Relaxed structures: amorphous Hf63Zr37 oxynitride with 30% N

A learned potential made each cell by melting and quenching, and DFT then relaxed it at 0 K.

A cell of the glass, with its volume free (Hf24N20O46Zr14), relaxed in r2SCAN+rVV10:
104
Lattice="10.9964 0 0 0 10.9964 0 0 0 10.9964" pbc="T T T"
Hf 7.166 5.825 0.132
O 0.098 0.31 0.209
O 3.138 6.302 0.169
O 0.948 2.959 0.327
O 5.118 9.083 0.324
Hf 10.248 3.926 0.636
N 2.584 10.385 0.566
Zr 4.572 0.072 0.675
N 0.567 5.615 0.663
O 7.839 7.848 0.913
O 5.963 2.107 0.991
O 5.457 6.583 1.104
Zr 1.725 1.142 1.168
Zr 8.743 9.638 1.308
O 3.433 4.075 1.38
Hf 7.927 2.515 1.839
O 7.545 4.65 1.827
Hf 0.689 7.609 1.864
O 2.673 7.833 2.139
Zr 6.026 8.365 2.128
O 10.497 9.298 2.137
O 8.367 0.586 2.206
Zr 3.744 6.038 2.22
O 3.443 1.326 2.522
Hf 4.713 2.928 2.469
O 5.59 10.548 2.452
N 9.721 3.412 2.556
O 10.407 6.514 2.967
O 7.594 9.311 3.049
Hf 8.74 5.399 3.324
O 0.988 0.732 3.368
O 6.58 2.258 3.505
N 4.842 4.714 3.543
O 7.39 6.974 3.594
N 4.829 7.573 3.606
Hf 7.088 0.223 3.832
O 2.431 6.033 4.045
N 1.001 8.38 3.983
O 1.819 3.135 4.105
Hf 10.884 10.155 4.09
Zr 3.043 8.443 4.236
Hf 10.838 3.075 4.28
Hf 2.711 1.209 4.589
O 8.956 10.453 4.583
O 4.317 2.453 4.696
N 7.507 4.712 4.85
Hf 5.867 6.162 4.796
Zr 3.249 4.377 5.048
N 10.181 4.846 4.993
Zr 0.411 6.622 4.98
Zr 7.909 8.583 5.087
O 3.263 10.324 5.088
O 6.311 10.135 5.346
Hf 6.206 3.268 5.47
N 9.55 7.498 5.547
N 10.383 1.979 5.927
O 7.303 1.571 5.962
N 0.434 10.156 6.04
N 4.896 4.789 6.247
O 3.399 7.873 6.234
O 1.792 5.035 6.406
Zr 8.72 5.629 6.432
O 2.193 1.917 6.514
N 6.945 7.006 6.476
O 0.695 7.429 6.966
N 8.224 9.577 7.144
O 4.641 0.519 7.206
Hf 0.653 0.686 7.248
Zr 8.933 2.565 7.225
Hf 10.238 8.903 7.238
Hf 6.674 10.979 7.212
O 7.373 4.011 7.274
Zr 3.714 9.686 7.306
O 9.862 4.411 7.697
Hf 0.854 3.842 7.756
Zr 2.439 6.717 7.757
O 5.586 9.264 8.027
Hf 7.266 8.029 8.184
Hf 5.698 4.934 8.333
O 5.267 2.853 8.361
O 2.399 0.026 8.455
O 7.91 1.259 8.508
O 10.629 2.097 8.539
O 9.252 7.331 8.498
N 10.789 10.311 8.695
Hf 3.719 1.663 8.798
O 3.882 5.726 8.805
O 2.37 3.221 8.95
N 1.082 5.477 8.99
N 2.86 8.427 8.951
N 6.26 6.77 9.447
O 5.361 0.648 9.813
Hf 9.656 0.711 9.883
Hf 10.629 6.523 9.933
Hf 6.666 2.303 9.989
Hf 1.445 9.762 9.979
N 6.363 4.247 10.184
Zr 4.439 7.478 10.202
O 8.357 10.36 10.521
O 9.122 5.379 10.593
Hf 2.2 4.574 10.67
O 0.325 8.226 10.816
O 3.319 1.712 10.853
N 8.704 2.447 10.924

A cell of the glass, with its volume free (Hf22N18O43Zr13), relaxed in r2SCAN+rVV10:
96
Lattice="10.768 0 0 0 10.768 0 0 0 10.768" pbc="T T T"
O 10.041 9.034 0.298
O 6.21 9.589 0.295
N 6.037 1.447 0.408
N 6.314 4.311 0.41
O 8.723 1.674 0.636
N 10.256 5.891 0.71
Hf 4.561 3.201 0.766
Zr 10.031 3.88 1.169
O 3.243 4.611 1.204
Zr 10.15 0.115 1.337
Hf 6.321 7.861 1.261
O 3.367 1.721 1.436
O 4.014 8.731 1.43
Zr 4.688 0.016 1.462
O 1.189 0.789 1.534
Hf 3.179 6.523 1.589
Hf 10.26 7.675 1.761
O 8.203 7.377 2.092
Hf 7.403 1.673 2.229
O 5.252 6.307 2.222
O 1.469 7.562 2.232
Hf 6.768 4.678 2.498
N 0.502 3.293 2.703
N 8.5 3.601 2.736
O 6.296 0.082 2.807
N 5.691 3.001 2.775
O 10.335 9.48 2.878
O 9.206 0.991 3.114
Hf 2.051 2.096 3.069
O 6.272 8.411 3.261
O 3.848 0.559 3.656
N 3.026 6.328 3.83
O 10.204 6.836 3.814
Hf 9.924 2.807 4.127
Zr 5.005 7.009 4.246
Zr 8.168 7.368 4.167
N 6.849 5.696 4.29
Hf 1.3 7.415 4.267
N 3.081 3.244 4.543
Hf 4.949 2.323 4.563
N 1.138 1.129 4.684
Hf 6.378 9.868 4.776
N 8.364 9.351 4.915
Zr 10.173 10.425 4.938
O 1.351 9.23 5.001
O 6.542 1.07 5.157
Zr 2.964 10.461 5.227
N 4.357 8.975 5.361
O 9.271 1.484 5.649
N 0.385 3.851 5.575
Hf 2.924 5.092 5.556
O 6.594 7.791 5.67
N 4.656 6.034 6.079
O 8.87 6.776 6.115
N 5.793 3.303 6.16
Zr 1.668 2.44 6.265
Zr 6.696 5.226 6.312
O 1.346 6.43 6.262
O 3.625 1.23 6.508
Hf 10.157 5.287 6.55
Zr 7.641 2.11 6.692
N 8.522 4.03 6.742
N 10.092 9.782 6.95
Zr 8.377 8.651 6.986
Zr 5.052 7.979 7.123
O 6.598 9.804 7.096
O 2.965 3.895 7.251
Hf 4.518 2.722 7.821
O 6.661 6.692 7.967
O 1.21 1.948 8.215
O 3.446 7.207 8.229
O 6.168 1.465 8.362
O 0.139 5.013 8.435
O 8.634 1.823 8.541
O 5.938 4.009 8.636
Hf 1.499 6.827 8.575
O 10.199 7.437 8.592
O 4.879 9.24 8.8
Hf 10.286 2.978 8.861
O 1.605 8.865 8.905
O 8.295 9.48 9.007
Hf 10.433 9.582 8.979
Hf 6.514 10.362 9.157
O 3.65 2.607 9.721
Zr 5.941 5.756 9.69
Hf 9.225 6.053 9.836
O 0.148 0.46 10.008
Hf 7.236 2.706 9.952
N 8.862 4.072 9.992
Hf 3.397 8.621 10.028
Hf 1.962 1.428 10.377
O 7.452 6.826 10.519
O 2.163 6.901 10.487
O 3.254 10.594 10.474
O 0.597 3.006 10.578
O 4.746 7.019 10.649

A cell of the glass, with its volume free (Hf24N20O46Zr14), relaxed in r2SCAN+rVV10:
104
Lattice="10.9551 0 0 0 10.9551 0 0 0 10.9551" pbc="T T T"
O 0.641 2.154 0.173
O 7.51 7.147 0.23
N 0.527 10.52 0.267
N 5.56 9.871 0.394
Hf 4.692 1.009 0.481
Hf 5.46 7.848 0.643
O 5.855 2.957 0.724
O 8.332 4.361 0.789
O 8.676 9.636 0.816
Hf 1.931 6.83 0.932
Hf 10.501 8.939 1.255
O 6.729 0.706 1.596
Hf 7.86 2.396 1.585
Zr 0.08 3.84 1.651
Hf 0.278 0.918 1.939
N 5.825 5.952 1.895
Zr 7.962 6.195 1.999
O 3.972 0.42 2.291
N 1.375 5.346 2.35
N 9.722 2.391 2.45
Zr 5.467 4.031 2.488
N 1.07 8.088 2.463
O 4.153 8.234 2.573
N 6.744 8.414 2.62
O 9.407 7.699 2.733
Hf 5.496 10.046 2.707
N 1.368 2.556 2.857
O 9.723 5.134 2.904
O 3.804 3.034 2.963
N 9.989 10.527 3.158
N 7.223 3.435 3.304
O 1.569 10.841 3.321
Hf 2.884 1.375 3.729
Zr 0.155 6.618 3.699
Hf 5.507 7.023 3.656
Hf 8.311 9.339 3.655
Zr 2.396 4.331 3.829
Zr 2.407 8.836 3.864
O 4.495 5.148 4.108
O 7.487 6.282 4.116
O 6.769 10.724 4.148
Hf 9.094 3.605 4.161
N 2.121 6.956 4.752
N 4.225 9.653 4.816
Hf 10.95 0.227 4.911
O 0.455 4.554 4.967
O 4.224 1.628 5.232
O 9.869 2.02 5.335
O 8.104 8.651 5.51
O 1.094 9.464 5.486
O 1.563 1.483 5.583
O 5.469 6.91 5.662
O 10.351 7.031 5.712
Hf 5.483 0.161 5.825
N 2.809 4.028 5.943
N 8.624 4.38 6.046
Hf 8.278 6.536 5.972
Hf 4.674 4.97 6.193
O 9.831 10.42 6.38
Zr 1.67 5.865 6.466
Zr 4.309 8.332 6.51
O 7.277 0.931 6.675
Zr 0.075 3.079 6.724
Hf 3.057 2.05 6.984
O 5.709 3.463 7.024
Hf 10.927 8.767 7.02
Hf 7.692 2.904 7.113
N 5.878 9.489 7.094
N 3.569 6.308 7.275
Hf 8.014 10.019 7.33
O 7.084 6.318 7.543
O 4.278 0.563 7.585
O 0.482 4.747 7.839
O 9.098 8.216 7.897
O 1.065 7.335 7.957
O 9.543 2.666 8.174
N 1.208 2.008 8.263
O 3.508 3.407 8.445
O 3.393 8.847 8.384
O 0.692 10.041 8.531
O 9.044 0.025 8.93
O 7.229 3.506 9.009
Zr 7.604 7.33 9.145
Hf 5.028 10.01 9.076
O 7.176 9.48 9.189
O 9.132 5.826 9.347
Hf 3.745 6.592 9.291
Hf 0.217 6.163 9.408
Hf 10.812 0.778 9.489
Zr 5.239 3.355 9.532
O 5.526 7.748 9.502
O 5.875 1.016 9.731
Zr 1.905 3.35 9.827
Zr 8.977 3.846 9.899
O 5.066 5.233 9.919
Hf 1.996 9.394 10.016
N 2.134 5.52 10.156
O 3.37 10.824 10.228
O 10.894 4.384 10.564
Zr 7.655 10.834 10.66
O 8.807 1.769 10.786
O 3.533 2.585 10.785
N 0.411 7.71 10.774
N 3.348 7.925 10.95

A cell of the glass, with its volume free (Hf22N18O43Zr13), relaxed in r2SCAN+rVV10:
96
Lattice="10.7428 0 0 0 10.7428 0 0 0 10.7428" pbc="T T T"
O 5.337 3.711 0.353
Zr 6.391 7.687 0.368
Hf 9.658 7.777 0.433
N 9.053 9.845 0.375
O 2.959 6.831 0.54
N 3.872 1.539 0.848
O 2.48 4.221 0.804
O 6.828 1.718 0.894
O 0.61 8.763 1.111
Zr 0.071 10.703 1.189
Zr 4.301 5.303 1.344
O 1.013 2.159 1.479
N 0.125 6.084 1.546
Zr 7.468 0.023 1.739
N 3.187 9.734 1.811
O 8.33 7.222 1.86
N 6.337 9.079 2.037
Hf 5.389 2.413 2.079
O 5.702 6.601 2.066
Zr 2.187 7.793 2.287
Hf 2.569 1.137 2.515
O 9.22 0.462 2.564
Zr 1.196 4.227 2.628
O 5.066 4.143 2.979
N 2.635 5.657 3.197
O 0.896 0.187 3.281
N 5.984 0.856 3.324
Hf 9.828 6.801 3.32
Hf 4.768 9.766 3.304
O 2.772 2.936 3.401
Hf 6.876 7.347 3.533
N 0.668 8.056 3.812
O 10.736 2.936 3.854
O 8.284 2.449 4.123
N 3.287 8.314 4.118
O 3.385 0.335 4.209
Hf 9.871 1.101 4.336
O 0.151 5.367 4.344
O 8.261 5.628 4.251
O 8.629 8.28 4.254
Hf 3.759 4.278 4.637
O 5.864 8.654 4.731
O 5.621 6.083 4.769
Hf 1.877 9.842 4.878
Zr 9.38 3.982 5.047
Hf 1.48 6.756 5.131
Hf 6.675 1.666 5.21
O 8.194 0.176 5.371
O 4.962 2.859 5.525
O 10.657 10.31 5.587
Hf 4.389 7.509 5.664
O 3.168 5.88 5.795
Hf 8.917 9.136 6.087
O 2.563 3.399 6.184
O 10.13 2.104 6.316
N 7.555 3.426 6.312
Zr 6.778 5.412 6.32
O 2.148 8.345 6.368
O 2.216 0.359 6.527
O 5.483 0.624 6.615
O 10.601 7.223 6.579
O 7.947 7.116 6.678
Hf 3.696 1.833 7.067
N 10.035 4.649 7.124
O 4.599 8.402 7.426
Hf 0.411 0.757 7.454
N 5.248 5.782 7.579
O 7.559 9.567 7.563
Zr 1.314 4.239 7.689
Hf 8.678 3.148 7.974
Zr 9.207 6.402 8.04
N 10.293 9.583 8.02
Hf 1.062 8.129 8.069
Hf 5.594 9.986 8.121
O 1.796 2.158 8.233
O 7.805 5.027 8.529
N 2.141 6.057 8.491
O 9.483 1.379 8.735
O 4.366 3.104 8.66
N 4.124 0.511 8.895
Hf 4.007 7.088 8.972
O 6.987 2.751 9.079
Hf 5.841 4.542 9.13
Zr 8.664 10.338 9.149
O 2.534 8.65 9.256
O 10.618 7.046 9.504
O 6.696 0.072 9.691
N 0.648 3.929 9.651
O 8.078 7.553 9.846
O 5.069 8.744 9.943
Hf 5.432 1.744 9.963
N 1.333 0.408 10.328
N 5.266 6.118 10.306
Hf 1.944 2.438 10.359
Zr 1.311 5.671 10.47
Zr 3.153 10.163 10.472

A cell of the glass, with its volume free (Hf24N20O46Zr14), relaxed in r2SCAN+rVV10:
104
Lattice="11.0259 0 0 0 11.0259 0 0 0 11.0259" pbc="T T T"
Zr 5.435 10.974 0.119
O 9.623 10.996 0.062
Hf 2.803 5.486 0.258
Hf 0.785 2.906 0.356
O 7.56 7.982 0.4
O 10.521 8.619 0.48
Hf 0.606 10.645 0.501
Hf 0.061 6.629 0.647
O 4.972 1.78 0.672
O 7.864 2.123 0.911
Hf 6.148 6.608 1.149
O 2.808 2.871 1.181
N 0.836 4.728 1.219
Hf 3.428 8.574 1.163
Hf 8.718 9.463 1.311
O 2.077 7.105 1.534
N 6.912 10.504 1.533
N 0.603 1.425 1.834
O 4.259 10.481 1.799
Zr 4.775 3.503 2.019
N 1.795 9.909 2.038
Hf 2.749 1.02 2.225
N 4.989 7.93 2.384
O 3.32 5.12 2.5
Hf 7.743 1.229 2.638
N 5.85 5.215 2.614
O 10.85 6.593 2.641
O 9.47 10.858 2.738
O 8.341 5.609 2.859
O 8.507 8.36 3.004
Zr 1.364 5.3 3.143
O 3.767 2.334 3.348
N 6.296 2.571 3.283
Hf 5.733 9.709 3.253
Zr 10.777 1.712 3.688
O 8.969 2.551 3.665
Zr 4.658 6.477 3.946
O 0.675 3.575 4.045
Zr 7.312 4.319 3.99
Hf 1.201 9.933 3.992
Hf 9.457 6.658 4.125
O 7.268 10.802 4.198
O 1.802 0.914 4.263
N 4.542 10.858 4.396
N 10.893 8.456 4.59
Zr 8.967 9.656 4.573
Hf 5.16 1.72 4.766
O 10.592 10.985 4.932
O 0.291 5.922 5.015
O 2.937 6.141 5.142
N 5.436 8.186 5.192
O 2.513 9.04 5.177
O 8.937 4.902 5.285
N 5.757 5.317 5.363
O 8.261 7.622 5.539
O 3.824 2.935 5.765
Hf 10.737 4.163 5.891
Zr 1.177 7.635 5.892
O 10.943 2.114 5.997
Hf 4.383 9.775 6.104
O 6.433 2.285 6.235
Zr 2.073 2.008 6.255
Hf 3.776 4.801 6.545
Zr 6.585 6.907 6.455
O 8.811 10.064 6.528
O 3.352 0.492 6.86
N 1.75 4.162 6.921
Zr 10.52 0.199 7.052
O 5.998 10.723 7.137
O 0.481 9.392 7.34
O 0.497 6.795 7.586
O 10.191 4.24 7.849
O 1.204 0.995 7.929
O 3.406 9.008 7.872
Zr 5.985 1.731 8.036
N 4.66 6.023 7.998
Hf 7.619 10.006 8.105
O 7.545 5.695 8.191
O 9.099 0.685 8.354
O 4.584 3.274 8.364
N 6.49 8.222 8.464
Hf 0.915 5.068 8.68
Hf 2.646 10.787 8.804
O 9.148 8.793 8.992
Hf 4.546 7.812 9.063
Zr 0.124 8.184 9.052
N 7.247 3.029 9.151
O 4.404 0.811 9.255
Hf 8.859 4.414 9.291
Hf 5.799 4.703 9.256
O 6.952 0.217 9.645
Hf 8.023 7.228 9.611
N 2.025 3.892 9.919
N 9.876 6.166 9.926
O 1.311 9.609 9.87
N 1.52 6.652 10.04
Hf 8.56 1.484 10.242
Zr 3.529 2.467 10.226
O 10.011 2.977 10.294
O 4.088 9.505 10.41
N 2.054 0.952 10.633
O 7.137 5.517 10.648
O 4.622 4.261 10.935
N 4.469 6.905 10.961

A cell of the glass, with its volume free (Hf24N20O46Zr14), relaxed in r2SCAN+rVV10:
104
Lattice="10.9999 0 0 0 10.9999 0 0 0 10.9999" pbc="T T T"
O 10.088 0.506 0.079
O 10.68 3.392 0.145
Hf 3.037 1.786 0.237
O 5.319 1.432 0.296
Hf 2.441 9.485 0.321
O 6.64 3.584 0.411
O 8.55 5.477 0.471
Zr 8.664 10.239 0.502
Hf 0.051 7.2 0.726
O 6.744 9.385 0.658
Hf 3.17 5.798 0.837
Zr 8.759 3.387 1.075
O 1.882 0.41 1.28
N 6.419 6.641 1.438
O 4.534 4.476 1.649
O 4.217 10.018 1.612
N 1.005 8.741 1.701
N 1.307 5.807 1.786
N 7.916 1.674 1.95
Zr 5.582 8.345 2.042
O 3.898 1.837 2.324
Hf 5.858 2.716 2.254
N 3.864 7.06 2.338
O 9.719 7.389 2.265
O 8.911 9.923 2.442
Hf 8.134 6.18 2.48
O 9.726 4.298 2.74
N 7.149 4.356 2.903
Hf 2.059 7.527 3.239
Hf 1.144 0.611 3.253
N 1.326 2.619 3.349
Zr 5.258 5.497 3.277
O 6.355 9.853 3.311
Hf 4.542 0.042 3.411
Hf 10.477 8.971 3.4
Zr 0.653 4.539 3.508
Zr 7.995 0.498 3.633
N 5.976 1.325 3.944
O 6.323 7.315 3.861
N 1.493 9.421 4.069
O 0.46 6.717 4.162
N 10.306 0.048 4.29
N 4.936 3.747 4.265
O 2.829 0.576 4.432
Zr 3.161 2.746 4.536
Hf 8.617 4.007 4.546
O 8.577 6.11 4.512
O 8.192 2.11 5.019
O 3.089 7.474 5.079
N 2.201 4.49 5.232
Hf 6.385 8.885 5.228
O 4.597 9.792 5.165
O 9.776 8.485 5.258
N 10.436 4.404 5.418
Hf 6.185 2.486 5.665
Zr 2.594 9.377 5.746
Hf 10.13 6.503 5.777
N 7.74 10.33 5.877
O 7.142 4.274 6.029
Hf 9.864 10.302 6.169
O 4.234 2.096 6.297
Hf 2.804 6.019 6.499
O 1.405 1.756 6.71
Zr 0.821 3.609 6.749
O 6.184 7.709 6.823
O 0.827 6.821 6.906
O 0.733 9.553 6.991
O 3.012 10.701 7.303
N 4.649 5.685 7.362
Hf 6.75 5.714 7.399
O 8.805 6.352 7.362
N 6.477 1.505 7.672
O 3.095 7.9 7.801
O 10.193 0.618 7.931
Hf 4.473 0.91 7.884
Hf 7.343 10.604 7.954
Zr 1.288 0.238 8.177
N 2.098 4.771 8.154
O 8.903 9.205 8.176
O 10.669 3.608 8.456
N 5.504 9.943 8.484
Zr 1.24 7.824 8.691
Hf 4.973 7.848 8.691
O 6.306 4.257 8.902
Zr 4.002 4.427 8.902
Zr 8.89 7.463 9.134
O 4.294 2.402 9.241
N 6.897 6.929 9.261
O 1.246 9.644 9.646
O 1.371 1.674 9.699
Zr 10.247 1.857 9.673
Hf 6.581 2.331 9.747
N 10.85 6.477 9.663
Hf 0.733 4.57 9.824
O 7.361 0.277 9.989
O 8.489 2.745 9.998
O 3.437 0.106 10.132
O 4.494 5.961 10.175
O 4.356 8.64 10.518
O 2.094 7.368 10.644
Hf 5.41 10.436 10.63
O 2.621 3.947 10.762
Hf 6.574 5.553 10.778
O 9.467 8.508 10.858
